Relaxed structures from a DFT study of gaseous In(NH3); name: ammineindium

They can include metastable forms and fragments. An ion may have rearranged or come apart. Learned potentials proposed many of the starting structures.

The neutral form of In(NH3) (3 H, 1 In and 1 N atoms, doublet), relaxed in ωB97X-D3(BJ):
5
pbc="F F F"
In 0.177 -1.934 1.296
N -0.019 0.253 -0.183
H 0.586 0.977 0.188
H 0.226 0.1 -1.155
H -0.97 0.604 -0.146

The cation of In(NH3) (3 H, 1 In and 1 N atoms, charge +1, singlet), relaxed in ωB97X-D3(BJ):
5
pbc="F F F"
In 0.172 -1.86 1.235
N -0.021 0.222 -0.147
H 0.588 0.968 0.185
H 0.226 0.067 -1.123
H -0.965 0.603 -0.149

The anion of In(NH3) (3 H, 1 In and 1 N atoms, charge -1, triplet), relaxed in ωB97X-D3(BJ):
5
pbc="F F F"
In 0.358 0.257 -2.4
N -0.133 -0.096 0.891
H -0.955 0.247 0.404
H 0.612 0.558 0.671
H 0.118 -0.967 0.433
